Relaxed structures: Cs2YAsSe

Biaxial strain was applied to Cs2YAsSe in the (0001) plane. Positive strain is tensile. Indices refer to the conventional cell of the ordered crystal (P-6m2). The atoms and the rest of the lattice relaxed, so that the only stress is the imposed one.

Cs2YAsSe (P-6m2), -1% biaxial strain in the (0001) plane, relaxed in LDA (GPAW):
{"group": "P-6m2", "cell": {"a": 4.628, "c": 10.479}, "sites": [["As", "1f", "2/3", "1/3", 0.5], ["Cs", "2h", "1/3", "2/3", 0.1862], ["Se", "1e", "2/3", "1/3", 0], ["Y", "1b", 0, 0, 0.5]]}

Cs2YAsSe (P-6m2), +1% biaxial strain in the (0001) plane, relaxed in LDA (GPAW):
{"group": "P-6m2", "cell": {"a": 4.721, "c": 10.346}, "sites": [["As", "1f", "2/3", "1/3", 0.5], ["Cs", "2h", "1/3", "2/3", 0.1853], ["Se", "1e", "2/3", "1/3", 0], ["Y", "1b", 0, 0, 0.5]]}

Cs2YAsSe (P-6m2), +2% biaxial strain in the (0001) plane, relaxed in LDA (GPAW):
{"group": "P-6m2", "cell": {"a": 4.768, "c": 10.28}, "sites": [["As", "1f", "2/3", "1/3", 0.5], ["Cs", "2h", "1/3", "2/3", 0.1849], ["Se", "1e", "2/3", "1/3", 0], ["Y", "1b", 0, 0, 0.5]]}

Cs2YAsSe (P-6m2), +2% biaxial strain in the (0001) plane, other dimensions held, relaxed in LDA (GPAW):
{"group": "P-6m2", "cell": {"a": 4.768, "c": 10.416}, "sites": [["As", "1f", "2/3", "1/3", 0.5], ["Cs", "2h", "1/3", "2/3", 0.1833], ["Se", "1e", "2/3", "1/3", 0], ["Y", "1b", 0, 0, 0.5]]}
